Relaxed structures from a DFT study of the etch step (*Ge)2(*SiH)GeH + HCl(g) → (*Ge)2GeHCl + *SiH2 (HCl breaking the Ge-Si dimer bond) on Si0.5Ge0.5(100)-(2×1), with one H on each dimer atom

They can include metastable forms and reference structures, such as a clean host or a free molecule. Learned potentials proposed many of the starting structures, and made any amorphous part.

A slab (ClGe28H25Si28), relaxed in r2SCAN+rVV10 with the first 32 atoms held:
82
Lattice="11.0667 0 0 0 11.0667 0 0 0 25" pbc="T T F"
H 3.598 0.842 6.015
H 9.121 0.841 6.005
H 4.704 1.916 6.021
H 10.257 1.954 6.036
H 0.807 3.582 6.037
H 6.372 3.599 6.016
H 1.93 4.685 6.029
H 7.483 4.721 6.046
H 9.133 6.326 6.044
H 3.584 6.371 6
H 4.724 7.489 6.036
H 10.237 7.505 6.044
H 0.831 9.102 6.049
H 6.342 9.119 6.042
H 1.928 10.234 6.016
H 7.467 10.225 6.018
Ge 2.767 0 6.959
Ge 8.3 0 6.959
Si 0 2.767 6.959
Ge 5.533 2.767 6.959
Ge 2.767 5.533 6.959
Si 8.3 5.533 6.959
Si 0 8.3 6.959
Si 5.533 8.3 6.959
Si 1.383 1.383 8.343
Ge 6.917 1.383 8.343
Si 4.15 4.15 8.343
Ge 9.683 4.15 8.343
Si 1.383 6.917 8.343
Si 6.917 6.917 8.343
Ge 4.15 9.683 8.343
Ge 9.683 9.683 8.343
Si 2.726 2.807 9.675
Si 0.051 5.512 9.702
Ge 5.533 5.533 9.721
Ge 2.754 8.277 9.741
Si 8.257 8.304 9.687
Si 5.55 11.047 9.714
Ge 11.063 0.046 9.76
Ge 8.332 2.741 9.787
Ge 4.119 1.384 10.986
Ge 9.666 6.902 10.982
Si 1.369 4.127 11.134
Si 6.932 4.162 11.061
Si 1.396 9.701 11.054
Si 9.713 1.398 11.23
Ge 4.163 6.919 11.222
Ge 6.906 9.668 11.17
Ge 5.536 2.771 12.37
Si 8.282 5.545 12.352
Ge 11.052 8.325 12.36
Si 2.768 11.055 12.353
Si 0.037 2.764 12.577
Ge 2.73 5.492 12.616
Si 5.535 8.309 12.641
Ge 8.338 11.059 12.64
Si 1.459 1.286 13.816
Ge 9.635 4.24 13.843
Si 6.996 6.846 13.838
Si 4.081 9.78 13.838
Ge 6.825 1.434 13.944
Ge 1.286 6.988 13.925
Si 9.783 9.608 13.912
Ge 4.219 4.069 13.951
Si 4.988 0.456 15.125
Si 6.076 5.071 15.088
Si 10.526 6.049 15.132
Ge 8.803 7.782 15.122
Ge 2.265 8.878 15.121
Si 0.51 10.593 15.07
Ge 3.248 2.173 15.154
Ge 7.79 3.32 15.157
H 5.337 0.024 16.509
H 5.738 5.501 16.487
H 10.865 5.648 16.528
H 8.373 8.151 16.55
H 0.166 11.007 16.462
H 2.794 2.521 16.577
H 8.209 3 16.599
H 2.663 8.535 16.566
H 5.597 4.026 17.728
Cl 5.462 2.924 18.38

A slab (ClGe28H25Si28), relaxed in r2SCAN+rVV10 with the first 32 atoms held:
82
Lattice="11.0667 0 0 0 11.0667 0 0 0 25" pbc="T T F"
H 3.598 0.842 6.015
H 9.121 0.841 6.005
H 4.704 1.916 6.021
H 10.257 1.954 6.036
H 0.807 3.582 6.037
H 6.372 3.599 6.016
H 1.93 4.685 6.029
H 7.483 4.721 6.046
H 9.133 6.326 6.044
H 3.584 6.371 6
H 4.724 7.489 6.036
H 10.237 7.505 6.044
H 0.831 9.102 6.049
H 6.342 9.119 6.042
H 1.928 10.234 6.016
H 7.467 10.225 6.018
Ge 2.767 0 6.959
Ge 8.3 0 6.959
Si 0 2.767 6.959
Ge 5.533 2.767 6.959
Ge 2.767 5.533 6.959
Si 8.3 5.533 6.959
Si 0 8.3 6.959
Si 5.533 8.3 6.959
Si 1.383 1.383 8.343
Ge 6.917 1.383 8.343
Si 4.15 4.15 8.343
Ge 9.683 4.15 8.343
Si 1.383 6.917 8.343
Si 6.917 6.917 8.343
Ge 4.15 9.683 8.343
Ge 9.683 9.683 8.343
Si 2.726 2.807 9.675
Si 0.051 5.512 9.702
Ge 5.533 5.533 9.721
Ge 2.754 8.277 9.741
Si 8.258 8.304 9.687
Si 5.55 11.047 9.715
Ge 11.063 0.046 9.76
Ge 8.331 2.741 9.787
Ge 4.119 1.384 10.986
Ge 9.666 6.902 10.982
Si 1.369 4.128 11.134
Si 6.931 4.162 11.062
Si 1.395 9.701 11.053
Si 9.713 1.398 11.23
Ge 4.164 6.919 11.222
Ge 6.906 9.667 11.17
Ge 5.536 2.772 12.372
Si 8.281 5.546 12.351
Ge 11.053 8.324 12.36
Si 2.768 11.055 12.352
Si 0.037 2.764 12.575
Ge 2.731 5.492 12.617
Si 5.535 8.308 12.641
Ge 8.338 11.059 12.64
Si 1.459 1.286 13.815
Ge 9.635 4.241 13.841
Si 6.996 6.844 13.839
Si 4.08 9.78 13.837
Ge 6.825 1.434 13.945
Ge 1.287 6.988 13.926
Si 9.782 9.607 13.911
Ge 4.22 4.069 13.955
Si 4.987 0.455 15.124
Si 6.078 5.071 15.094
Si 10.526 6.048 15.131
Ge 8.803 7.782 15.121
Ge 2.264 8.88 15.121
Si 0.509 10.594 15.068
Ge 3.247 2.172 15.154
Ge 7.793 3.319 15.155
H 5.336 0.022 16.507
H 5.741 5.505 16.493
H 10.863 5.646 16.528
H 8.373 8.15 16.549
H 0.166 11.008 16.46
H 2.79 2.515 16.576
H 8.224 2.995 16.593
H 2.66 8.543 16.567
H 5.661 4.013 17.833
Cl 5.493 2.834 18.316

A slab (ClGe28H25Si28), relaxed in r2SCAN+rVV10 with the first 32 atoms held:
82
Lattice="11.0667 0 0 0 11.0667 0 0 0 25" pbc="T T F"
H 3.598 0.842 6.015
H 9.121 0.841 6.005
H 4.704 1.916 6.021
H 10.257 1.954 6.036
H 0.807 3.582 6.037
H 6.372 3.599 6.016
H 1.93 4.685 6.029
H 7.483 4.721 6.046
H 9.133 6.326 6.044
H 3.584 6.371 6
H 4.724 7.489 6.036
H 10.237 7.505 6.044
H 0.831 9.102 6.049
H 6.342 9.119 6.042
H 1.928 10.234 6.016
H 7.467 10.225 6.018
Ge 2.767 0 6.959
Ge 8.3 0 6.959
Si 0 2.767 6.959
Ge 5.533 2.767 6.959
Ge 2.767 5.533 6.959
Si 8.3 5.533 6.959
Si 0 8.3 6.959
Si 5.533 8.3 6.959
Si 1.383 1.383 8.343
Ge 6.917 1.383 8.343
Si 4.15 4.15 8.343
Ge 9.683 4.15 8.343
Si 1.383 6.917 8.343
Si 6.917 6.917 8.343
Ge 4.15 9.683 8.343
Ge 9.683 9.683 8.343
Si 2.745 2.799 9.673
Si 0.032 5.518 9.703
Ge 5.528 5.539 9.724
Ge 2.753 8.279 9.74
Si 8.267 8.282 9.687
Si 5.543 11.066 9.712
Ge 11.064 0.046 9.76
Ge 8.335 2.738 9.788
Ge 4.148 1.411 11.031
Ge 9.641 6.873 11.034
Si 1.37 4.127 11.088
Si 6.935 4.165 11.056
Si 1.396 9.704 11.055
Ge 6.905 9.663 11.116
Si 9.715 1.397 11.233
Ge 4.156 6.924 11.227
Ge 5.575 2.826 12.434
Si 8.231 5.507 12.426
Ge 11.05 8.322 12.362
Si 2.772 11.064 12.356
Si 0.069 2.775 12.545
Ge 2.698 5.477 12.583
Si 5.547 8.343 12.604
Ge 8.328 11.02 12.596
Si 1.461 1.292 13.818
Si 6.951 6.888 13.85
Si 4.083 9.781 13.83
Ge 6.828 1.374 13.933
Ge 9.686 4.233 13.855
Ge 1.28 6.979 13.917
Si 9.779 9.605 13.906
Ge 4.185 4.111 13.954
Si 4.976 0.455 15.133
Ge 8.79 7.791 15.125
Ge 2.267 8.868 15.106
Si 0.517 10.585 15.059
Ge 3.25 2.191 15.153
Ge 8.55 2.539 15.193
Si 5.467 5.682 15.219
Si 10.523 6.062 15.155
H 9.621 1.476 15.511
H 4.503 6.671 15.787
H 6.169 5.02 16.344
H 5.331 0.037 16.519
H 10.87 5.668 16.549
H 0.194 10.974 16.463
H 2.817 2.522 16.588
H 8.378 8.169 16.555
H 2.663 8.533 16.551
Cl 7.997 3.208 17.196

A slab (ClGe28H25Si28), relaxed in r2SCAN+rVV10 with the first 32 atoms held:
82
Lattice="11.0667 0 0 0 11.0667 0 0 0 25" pbc="T T F"
H 3.598 0.842 6.015
H 9.121 0.841 6.006
H 4.704 1.916 6.021
H 10.257 1.954 6.036
H 0.807 3.582 6.037
H 6.372 3.599 6.017
H 1.93 4.685 6.029
H 7.483 4.721 6.046
H 9.133 6.326 6.044
H 3.584 6.371 6
H 4.724 7.488 6.036
H 10.237 7.505 6.044
H 0.831 9.102 6.049
H 6.342 9.119 6.042
H 1.928 10.234 6.017
H 7.467 10.225 6.018
Ge 2.767 0 6.959
Ge 8.3 0 6.959
Si 0 2.767 6.959
Ge 5.533 2.767 6.959
Ge 2.767 5.533 6.959
Si 8.3 5.533 6.959
Si 0 8.3 6.959
Si 5.533 8.3 6.959
Si 1.383 1.383 8.343
Ge 6.917 1.383 8.343
Si 4.15 4.15 8.343
Ge 9.683 4.15 8.343
Si 1.383 6.917 8.343
Si 6.917 6.917 8.343
Ge 4.15 9.683 8.343
Ge 9.683 9.683 8.343
Si 5.543 -0.001 9.713
Si 2.744 2.799 9.673
Si 0.032 5.519 9.703
Ge 5.528 5.539 9.724
Ge 2.753 8.279 9.741
Si 8.267 8.282 9.688
Ge 11.064 0.046 9.76
Ge 8.335 2.738 9.788
Ge 4.147 1.411 11.031
Ge 9.64 6.873 11.034
Si 1.37 4.127 11.088
Si 6.935 4.165 11.056
Si 1.396 9.703 11.055
Ge 6.904 9.663 11.116
Si 9.716 1.397 11.233
Ge 4.156 6.924 11.227
Ge 5.575 2.826 12.434
Si 8.23 5.507 12.427
Ge 11.05 8.322 12.362
Si 2.772 11.064 12.357
Si 0.069 2.775 12.545
Ge 2.698 5.476 12.583
Si 5.547 8.343 12.605
Ge 8.328 11.019 12.596
Si 1.461 1.292 13.818
Si 4.083 9.78 13.831
Ge 6.828 1.373 13.931
Ge 9.687 4.232 13.854
Si 6.951 6.887 13.851
Ge 1.28 6.978 13.917
Si 9.778 9.605 13.906
Ge 4.186 4.11 13.956
Si 4.977 0.454 15.132
Ge 8.79 7.79 15.126
Ge 2.266 8.869 15.106
Si 0.515 10.585 15.059
Ge 3.25 2.189 15.154
Ge 8.544 2.545 15.194
Si 5.448 5.7 15.217
Si 10.523 6.061 15.155
H 9.611 1.486 15.536
H 4.468 6.701 15.734
H 6.12 5.07 16.378
H 5.332 0.036 16.518
H 10.87 5.666 16.549
H 0.192 10.975 16.462
H 2.817 2.52 16.589
H 8.379 8.168 16.556
H 2.66 8.534 16.552
Cl 7.964 3.239 17.18
